Relaxed structures from a DFT study of W at the Σ7 (21-30)[0001] symmetric tilt grain boundary in hcp Ru

They can include metastable forms and reference structures, such as a clean host or a free molecule. Learned potentials proposed many of the starting structures, and made any amorphous part.

A bicrystal and its third vector (Ru107W), relaxed in r2SCAN:
108
Lattice="4.2623 7.1544 -0.0014 -4.2623 7.1544 -0.0014 0 -0.0048 24.4949" pbc="T T T"
Ru 1.067 2.712 0.56
Ru -1.065 4.31 0.595
Ru 1.065 9.866 0.56
Ru -1.065 11.464 0.592
Ru -3.196 7.283 0.983
Ru 1.066 7.283 0.985
Ru -1.065 8.838 1.771
Ru 3.197 8.838 1.772
Ru 1.067 4.812 2.068
Ru 1.066 11.966 2.068
Ru -1.065 6.299 2.337
Ru 3.197 6.3 2.337
Ru 1.065 2.234 3.13
Ru 1.066 9.388 3.13
Ru -1.065 3.781 3.302
Ru -1.065 10.934 3.302
Ru -3.195 6.844 3.832
Ru 1.066 6.844 3.831
Ru -1.065 8.358 4.281
Ru 3.198 8.36 4.284
Ru 1.066 4.29 4.773
Ru 1.066 11.445 4.773
Ru -1.065 5.834 5.033
Ru 3.198 5.837 5.032
Ru -3.195 8.876 5.736
Ru 1.065 8.876 5.737
Ru -1.065 3.258 5.992
Ru -1.065 10.413 5.982
Ru -3.196 6.342 6.518
Ru 1.065 6.342 6.517
Ru -1.065 7.868 6.924
Ru 3.197 7.868 6.922
Ru 1.068 3.786 7.443
Ru 1.063 10.94 7.443
Ru -1.065 5.313 7.673
Ru -1.065 12.472 7.667
Ru -3.195 8.398 8.397
Ru 1.065 8.398 8.399
Ru -1.065 2.767 8.673
Ru -1.065 9.924 8.671
Ru -3.201 5.839 9.109
Ru 1.071 5.84 9.108
Ru 3.197 7.363 9.548
Ru -1.066 7.358 9.556
Ru 1.062 3.262 10.156
Ru 1.071 10.416 10.156
Ru -1.065 4.829 10.276
Ru -1.065 11.988 10.278
Ru -3.222 7.857 11.185
Ru 1.091 7.856 11.185
Ru -1.065 2.194 11.437
W -1.065 9.294 11.442
Ru -3.181 5.489 11.642
Ru 1.051 5.489 11.641
Ru -1.065 4.456 12.823
Ru -1.065 11.617 12.803
Ru 1.058 2.86 12.857
Ru 1.075 10.014 12.857
Ru -1.065 7.048 13.187
Ru 3.197 7.037 13.242
Ru -3.204 5.476 14.027
Ru 1.074 5.476 14.026
Ru -1.065 2.338 14.332
Ru -1.065 9.498 14.328
Ru -3.198 8.014 14.587
Ru 1.066 8.014 14.588
Ru -1.065 4.912 15.393
Ru -1.065 12.07 15.391
Ru 1.068 3.373 15.557
Ru 1.063 10.527 15.557
Ru -1.065 7.457 16.079
Ru 3.198 7.464 16.085
Ru -3.195 5.946 16.543
Ru 1.066 5.946 16.542
Ru -1.065 2.864 17.03
Ru -1.065 10.017 17.032
Ru -3.194 8.472 17.287
Ru 1.065 8.472 17.288
Ru -1.065 5.431 17.998
Ru 3.197 5.434 17.995
Ru 1.067 3.897 18.248
Ru 1.066 11.051 18.248
Ru -1.066 7.963 18.768
Ru 3.197 7.964 18.77
Ru -3.196 6.442 19.183
Ru 1.065 6.442 19.182
Ru -1.065 3.363 19.701
Ru -1.065 10.518 19.697
Ru 1.066 1.833 19.924
Ru 1.066 8.988 19.924
Ru -1.065 5.91 20.656
Ru 3.197 5.91 20.654
Ru 1.067 4.38 20.928
Ru 1.065 11.534 20.928
Ru -1.065 8.47 21.357
Ru 3.198 8.471 21.358
Ru -3.197 6.952 21.816
Ru 1.066 6.952 21.815
Ru -1.065 3.899 22.415
Ru -1.065 11.053 22.413
Ru 1.066 2.325 22.525
Ru 1.066 9.48 22.525
Ru -1.065 6.439 23.445
Ru 3.197 6.439 23.445
Ru 1.066 4.979 23.689
Ru 1.066 12.134 23.689
Ru -1.065 8.805 23.885
Ru 3.197 8.805 23.886

A bicrystal and its third vector (Ru53W), relaxed in r2SCAN:
54
Lattice="4.2623 0 -0.0001 0 7.1544 -0.002 -0.0005 -0.0069 24.5209" pbc="T T T"
Ru 1.068 2.71 0.558
Ru 3.197 4.304 0.592
Ru 1.064 0.127 0.995
Ru 3.196 1.679 1.77
Ru 1.066 4.804 2.071
Ru 3.197 6.295 2.339
Ru 1.065 2.226 3.127
Ru 3.198 3.774 3.304
Ru 1.065 6.839 3.833
Ru 3.196 1.201 4.282
Ru 1.065 4.285 4.773
Ru 3.196 5.828 5.034
Ru 1.065 1.718 5.738
Ru 3.196 3.255 5.985
Ru 1.065 6.335 6.522
Ru 3.196 0.706 6.922
Ru 1.065 3.777 7.446
Ru 3.196 5.308 7.675
Ru 1.065 1.239 8.405
Ru 3.197 2.759 8.669
Ru 1.065 5.838 9.114
Ru 3.196 0.203 9.549
Ru 1.066 3.264 10.15
Ru 3.196 4.825 10.289
Ru 1.065 0.676 11.174
W 3.197 2.163 11.453
Ru 1.065 5.466 11.651
Ru 3.197 4.473 12.833
Ru 1.066 2.875 12.888
Ru 3.197 7.056 13.213
Ru 1.066 5.482 14.042
Ru 3.197 2.344 14.36
Ru 1.066 0.865 14.608
Ru 3.197 4.909 15.416
Ru 1.066 3.375 15.582
Ru 3.197 0.301 16.104
Ru 1.066 5.942 16.563
Ru 3.197 2.863 17.053
Ru 1.066 1.317 17.308
Ru 3.197 5.432 18.02
Ru 1.065 3.895 18.272
Ru 3.197 0.808 18.792
Ru 1.066 6.443 19.202
Ru 3.197 3.363 19.725
Ru 1.066 1.831 19.946
Ru 3.197 5.909 20.679
Ru 1.066 4.379 20.95
Ru 3.197 1.315 21.38
Ru 1.066 6.95 21.838
Ru 3.197 3.899 22.438
Ru 1.065 2.325 22.548
Ru 3.197 6.434 23.471
Ru 1.065 4.977 23.715
Ru 3.197 1.648 23.907
